Relaxed structures: Pm-3m BaNbO3(110) on Pm-3n Mo3Ge(110)

3 cells of BaNbO3(110) on 2 of Mo3Ge(110), with [1-11] along [1-10]; the film is strained by −1.5% and −1.5% in the plane and +1.3% along its normal. The learned potential PET-MAD placed the film on the substrate, for up to three pairs of terminations. DFT then relaxed up to 6 Å on each side of the interface, with the rest of the substrate held and the rest of the film rigid, and the same atoms of each slab alone.

The interface (12 Ba, 16 Ge, 48 Mo, 12 Nb and 36 O atoms), relaxed in r2SCAN+rVV10:
124
Lattice="0 6.9746 0 -9.8635 0 0 0 0 40.32" pbc="T T F"
Ge -9.858 6.944 7.449
Ge -4.926 6.944 7.449
Ge -7.396 3.52 7.451
Ge -2.464 3.52 7.451
Mo -9.86 4.245 8.202
Mo -4.928 4.245 8.202
Mo -7.393 6.223 8.208
Mo -2.461 6.223 8.208
Mo -8.627 1.746 9.116
Mo -6.161 1.745 9.115
Mo -3.695 1.746 9.116
Mo -1.229 1.745 9.115
Mo -7.395 4.424 9.937
Mo -2.464 4.424 9.937
Mo -9.861 6.04 9.933
Mo -4.929 6.04 9.933
Ge -7.393 0.001 10.811
Ge -2.462 0.001 10.811
Ge -9.859 3.49 10.81
Ge -4.928 3.49 10.81
Mo -9.862 0.881 11.663
Mo -4.93 0.881 11.663
Mo -7.395 2.608 11.664
Mo -2.463 2.608 11.664
Mo -8.631 5.231 12.536
Mo -6.165 5.231 12.536
Mo -3.699 5.231 12.536
Mo -1.233 5.231 12.536
Mo -7.398 0.872 13.408
Mo -2.466 0.872 13.408
Mo -4.932 2.615 13.408
Mo 0 2.615 13.408
Ge -4.932 0 14.279
Ge 0 0 14.279
Ge -7.398 3.487 14.279
Ge -2.466 3.487 14.279
Mo -4.933 4.379 15.128
Mo -2.451 6.093 15.144
Mo -0.001 4.367 15.158
Mo -7.412 6.087 15.163
Mo -8.635 1.746 16.026
Mo -6.18 1.732 15.996
Mo -3.695 1.737 15.986
Mo -1.221 1.756 16.013
Mo -7.429 4.31 16.91
Mo -2.465 4.323 16.91
Mo -9.843 6.132 16.923
Mo -4.93 6.139 16.871
Ge -4.962 3.449 17.634
Ge -2.433 0.038 17.679
Ge -7.424 0.03 17.763
Ge -9.854 3.488 17.789
Mo -9.841 0.935 18.736
Mo -4.929 0.899 18.723
Mo -2.533 2.597 18.723
Mo -7.423 2.577 18.828
Mo -6.081 5.232 19.26
Mo -3.679 5.289 19.28
Mo -1.227 5.222 19.43
Mo -8.63 5.207 19.573
Mo -4.97 2.897 20.186
Mo -2.283 0.656 20.274
Mo -6.971 0.645 20.38
Mo -0.272 2.761 20.423
O -8.064 5.885 21.457
O -1.342 1.435 21.845
O -4.75 3.501 22.011
Nb -9.025 4.471 22.479
Nb -5.777 2.097 22.851
Ba -5.744 5.657 22.916
Ba -8.964 0.976 23.043
O -4.11 0.986 23.022
O -7.423 3.346 22.974
Ba -2.43 3.47 22.973
O -0.745 5.678 22.989
Nb -2.338 6.948 22.988
O -6.547 1.038 24.432
O -9.853 3.332 24.351
O -3.245 5.696 24.36
O -1.638 1.057 24.524
O -8.103 5.722 24.525
O -4.926 3.371 24.601
Ba -7.364 3.418 25.776
Ba -0.72 5.708 25.813
O -8.968 1.082 25.915
Ba -4.062 1.09 25.858
Nb -0.748 2.274 25.863
O -2.395 3.431 25.909
Nb -4.054 4.558 25.876
O -5.664 5.766 25.933
Nb -7.336 6.876 25.88
O -6.5 1.101 27.342
O -1.565 1.101 27.342
O -9.788 3.426 27.342
O -4.853 3.426 27.342
O -8.141 5.751 27.342
O -3.212 5.751 27.342
Ba -8.98 1.083 28.827
O -4.034 1.101 28.807
Nb -5.676 2.265 28.817
O -7.321 3.426 28.807
Ba -2.404 3.408 28.827
Nb -8.964 4.59 28.817
Ba -5.692 5.733 28.827
O -0.746 5.751 28.807
Nb -2.388 6.915 28.817
O -6.538 1.042 30.17
O -9.826 3.367 30.17
O -3.251 5.692 30.17
O -1.599 1.059 30.302
O -4.886 3.384 30.302
O -8.174 5.709 30.302
O -8.974 1.089 31.715
O -2.398 3.414 31.715
O -5.686 5.739 31.715
Nb -7.217 0.09 31.755
Nb -0.641 2.415 31.755
Nb -3.929 4.74 31.755
Ba -3.989 1.166 31.884
Ba -7.276 3.491 31.884
Ba -0.701 5.816 31.884
O -6.432 1.2 32.975
O -9.72 3.525 32.975
O -3.144 5.849 32.975

The strained slab of Pm-3m BaNbO3(110) alone (12 Ba, 12 Nb and 36 O atoms), relaxed in r2SCAN+rVV10:
60
Lattice="0 6.9746 0 -9.8635 0 0 0 0 25.6" pbc="T T F"
O -1.494 1.258 7.194
O -4.782 3.583 7.194
O -8.07 5.909 7.194
Ba -8.923 1.225 8.271
Ba -2.347 3.549 8.272
Ba -5.635 5.874 8.272
Nb -2.289 0.15 8.405
O -4.069 1.103 8.422
Nb -5.577 2.475 8.405
O -7.357 3.428 8.422
Nb -8.865 4.8 8.405
O -0.781 5.752 8.422
O -6.537 1.098 9.834
O -9.824 3.422 9.834
O -3.248 5.747 9.834
O -1.621 1.071 9.995
O -4.908 3.396 9.996
O -8.196 5.72 9.996
Nb -7.314 0.005 11.322
Ba -4.042 1.147 11.338
O -8.959 1.161 11.322
Nb -0.738 2.33 11.322
Ba -7.33 3.472 11.338
O -2.384 3.486 11.322
Nb -4.026 4.654 11.322
O -5.671 5.811 11.322
Ba -0.754 5.797 11.338
O -6.487 1.172 12.796
O -1.553 1.173 12.796
O -9.775 3.497 12.796
O -4.84 3.497 12.796
O -8.128 5.822 12.796
O -3.2 5.822 12.796
Nb -2.376 0.011 14.271
Ba -8.967 1.154 14.281
O -4.021 1.172 14.262
Nb -5.663 2.336 14.271
O -7.309 3.497 14.262
Ba -2.392 3.479 14.281
Nb -8.951 4.661 14.271
Ba -5.68 5.804 14.281
O -0.733 5.822 14.262
O -6.526 1.113 15.624
O -9.814 3.438 15.624
O -3.238 5.763 15.624
O -1.586 1.13 15.756
O -4.874 3.455 15.756
O -8.162 5.78 15.756
Nb -7.204 0.161 17.209
O -8.962 1.16 17.17
Nb -0.628 2.486 17.209
O -2.386 3.485 17.17
Nb -3.916 4.811 17.209
O -5.674 5.81 17.17
Ba -3.976 1.237 17.339
Ba -7.264 3.562 17.339
Ba -0.688 5.887 17.339
O -6.42 1.271 18.43
O -9.707 3.596 18.43
O -3.132 5.92 18.43

The interface (12 Ba, 16 Ge, 48 Mo, 12 Nb and 36 O atoms), relaxed in r2SCAN+rVV10:
124
Lattice="0 6.9746 0 -9.8635 0 0 0 0 40.32" pbc="T T F"
Ge -9.858 6.923 7.194
Ge -4.927 6.923 7.194
Mo -7.393 6.343 8.011
Mo -2.462 6.343 8.011
Mo -9.859 4.271 8.086
Mo -4.927 4.271 8.086
Mo -8.653 1.716 8.926
Mo -6.137 1.714 8.923
Mo -3.722 1.716 8.926
Mo -1.205 1.714 8.923
Mo -7.398 4.377 9.536
Mo -2.466 4.377 9.536
Mo -4.932 6.028 9.693
Mo 0 6.028 9.693
Ge -4.931 3.48 10.599
Ge 0.001 3.48 10.599
Ge -7.395 6.945 10.593
Ge -2.463 6.945 10.593
Mo -9.863 0.874 11.432
Mo -4.931 0.874 11.432
Mo -7.397 2.63 11.392
Mo -2.466 2.63 11.392
Mo -8.629 5.219 12.288
Mo -6.172 5.219 12.289
Mo -3.697 5.219 12.288
Mo -1.24 5.219 12.289
Mo -7.398 0.872 13.155
Mo -2.466 0.872 13.155
Mo -4.932 2.615 13.155
Mo 0 2.615 13.155
Ge -4.932 0 14.027
Ge 0 0 14.027
Ge -7.398 3.487 14.027
Ge -2.466 3.487 14.027
Mo -4.932 4.359 14.898
Mo 0 4.359 14.898
Mo -7.398 6.103 14.898
Mo -2.466 6.103 14.898
Mo -6.156 1.731 15.745
Mo -8.631 1.729 15.75
Mo -3.709 1.738 15.761
Mo -1.228 1.728 15.755
Mo -7.384 4.329 16.606
Mo -2.448 4.311 16.64
Mo -9.858 6.132 16.649
Mo -4.947 6.105 16.649
Ge -2.453 0.048 17.45
Ge -9.86 3.395 17.493
Ge -4.918 3.425 17.546
Ge -7.401 6.944 17.481
Mo -7.386 2.502 18.265
Mo -4.904 0.885 18.513
Mo -2.43 2.518 18.481
Mo -9.848 0.85 18.611
Mo -8.649 5.146 19.094
Mo -3.686 5.225 19.076
Mo -1.216 5.245 19.056
Mo -6.159 5.264 19.225
Mo -2.826 0.529 20.106
Mo -7.511 0.653 20.051
Mo -9.804 2.872 20.224
Mo -4.802 2.761 20.278
Ge -7.259 3.33 20.597
Ge -2.397 3.705 20.845
O -6.782 6.121 21.266
O -3.035 0.286 22.028
O -9.655 2.378 22.155
Nb -4.129 1.683 22.844
Ba -0.732 0.263 23.086
Nb -0.783 3.76 23.066
O -9.017 5.02 23.113
Ba -4.146 5.151 23.09
Nb -7.33 6.178 23.078
O -5.657 0.49 23.275
Ba -7.414 2.626 23.425
O -2.441 2.603 23.419
O -4.91 2.792 24.53
O -8.185 0.344 24.625
O -1.637 5.026 24.579
O -6.557 5.054 24.645
O -9.861 2.725 24.748
O -3.267 0.319 24.789
Ba -5.671 0.356 26.037
Ba -2.446 2.643 26.022
Ba -9.006 4.992 26.049
Nb -2.421 6.145 26.039
O -0.765 0.304 26.113
Nb -9.005 1.494 26.102
O -7.345 2.661 26.138
Nb -5.697 3.829 26.073
O -4.05 4.975 26.129
O -8.168 0.321 27.545
O -3.234 0.321 27.544
O -9.809 2.646 27.544
O -4.88 2.646 27.545
O -6.521 4.971 27.544
O -1.593 4.971 27.545
O -5.702 0.322 29.01
Ba -0.785 0.34 29.03
Nb -4.057 1.482 29.02
O -2.414 2.646 29.01
Ba -7.361 2.665 29.03
Nb -0.769 3.807 29.02
O -8.99 4.971 29.01
Ba -4.073 4.989 29.03
Nb -7.345 6.132 29.02
O -8.207 0.38 30.373
O -4.919 2.705 30.373
O -1.631 5.03 30.373
O -3.267 0.364 30.504
O -9.843 2.689 30.504
O -6.555 5.013 30.504
O -0.779 0.334 31.918
O -7.355 2.659 31.918
O -4.067 4.983 31.918
Nb -8.885 1.332 31.957
Nb -5.597 3.657 31.957
Nb -2.309 5.982 31.957
Ba -5.657 0.257 32.087
Ba -2.369 2.582 32.087
Ba -8.945 4.906 32.087
O -8.101 0.223 33.178
O -4.813 2.548 33.178
O -1.525 4.873 33.178

The interface (12 Ba, 16 Ge, 48 Mo, 12 Nb and 36 O atoms), relaxed in r2SCAN+rVV10:
124
Lattice="0 6.9746 0 -9.8635 0 0 0 0 40.32" pbc="T T F"
Mo -9.702 4.133 7.367
Mo -4.77 4.133 7.367
Mo -7.264 6.33 7.371
Mo -2.333 6.33 7.371
Mo -8.645 1.722 8.234
Mo -3.713 1.722 8.234
Mo -6.177 1.771 8.233
Mo -1.245 1.771 8.233
Mo -7.407 4.404 8.785
Mo -2.475 4.404 8.785
Mo -4.945 6.061 8.781
Mo -0.013 6.061 8.781
Ge -4.935 3.504 9.871
Ge -0.003 3.504 9.871
Ge -7.401 6.961 9.871
Ge -2.469 6.961 9.871
Mo -4.933 0.849 10.656
Mo -0.001 0.849 10.656
Mo -7.397 2.639 10.657
Mo -2.465 2.639 10.657
Mo -8.63 5.23 11.52
Mo -6.164 5.231 11.522
Mo -3.698 5.23 11.52
Mo -1.232 5.231 11.522
Mo -7.398 0.872 12.398
Mo -2.466 0.872 12.398
Mo -4.932 2.615 12.398
Mo 0 2.615 12.398
Ge -4.932 0 13.27
Ge 0 0 13.27
Ge -7.398 3.487 13.27
Ge -2.466 3.487 13.27
Mo -4.932 4.359 14.142
Mo 0 4.359 14.142
Mo -7.398 6.103 14.142
Mo -2.466 6.103 14.142
Mo -8.63 1.742 14.997
Mo -6.167 1.75 14.991
Mo -3.695 1.743 14.993
Mo -1.226 1.734 14.999
Mo -4.929 6.115 15.846
Mo -7.402 4.33 15.877
Mo -2.452 4.344 15.851
Mo -9.851 6.134 15.884
Ge -4.929 3.468 16.743
Ge -2.437 6.97 16.746
Ge -7.403 0.008 16.751
Ge -9.844 3.471 16.771
Mo -4.941 0.965 17.553
Mo -7.414 2.516 17.636
Mo -2.413 2.512 17.582
Mo -9.815 0.96 17.677
Mo -6.14 5.24 18.386
Mo -3.674 5.201 18.352
Mo -8.621 5.231 18.492
Mo -1.217 5.197 18.451
Mo -2.447 0.745 19.376
Mo -4.904 2.729 19.427
Mo -7.357 0.617 19.539
Mo -9.852 2.831 19.619
Ge -4.837 0.022 19.883
Ge -2.533 3.396 20.002
Ge -7.286 3.476 19.997
Ge -0.048 0.059 20.091
O -7.061 0.36 21.587
O -9.839 2.801 21.729
O -3.293 5.277 21.978
Ba -0.882 5.048 22.69
Ba -4.224 0.485 22.915
Nb -0.861 1.58 22.884
Nb -4.14 3.984 22.884
Ba -7.486 2.645 22.974
O -2.598 2.685 23.026
O -5.901 4.978 22.996
Nb -7.457 6.24 23.031
O -9.222 0.299 23.172
O -1.851 0.301 24.325
O -8.367 4.931 24.336
O -5.099 2.643 24.392
O -6.712 0.304 24.476
O -0.178 2.627 24.465
O -3.497 4.907 24.576
Ba -2.586 2.673 25.827
Nb -2.592 6.163 25.846
Ba -9.194 0.341 25.879
O -4.224 0.362 25.896
Nb -5.86 1.535 25.891
O -7.527 2.681 25.891
Nb -9.183 3.826 25.86
Ba -5.868 4.985 25.877
O -0.938 5.015 25.864
O -6.688 0.367 27.324
O -1.759 0.367 27.325
O -5.047 2.692 27.325
O -0.112 2.692 27.324
O -8.335 5.017 27.325
O -3.4 5.017 27.324
Ba -4.239 0.349 28.81
O -9.156 0.367 28.79
Nb -0.935 1.531 28.8
Ba -7.527 2.674 28.81
O -2.58 2.692 28.79
Nb -4.223 3.856 28.8
O -5.868 5.017 28.79
Ba -0.951 4.999 28.81
Nb -7.511 6.181 28.8
O -1.798 0.308 30.153
O -5.085 2.633 30.153
O -8.373 4.958 30.153
O -6.721 0.325 30.284
O -0.145 2.65 30.284
O -3.433 4.975 30.284
O -4.233 0.355 31.698
Nb -5.763 1.681 31.738
O -7.521 2.68 31.698
Nb -9.051 4.006 31.738
O -0.945 5.005 31.698
Nb -2.476 6.331 31.738
Ba -9.111 0.432 31.867
Ba -2.535 2.757 31.867
Ba -5.823 5.082 31.867
O -1.691 0.466 32.958
O -4.979 2.791 32.958
O -8.267 5.115 32.958
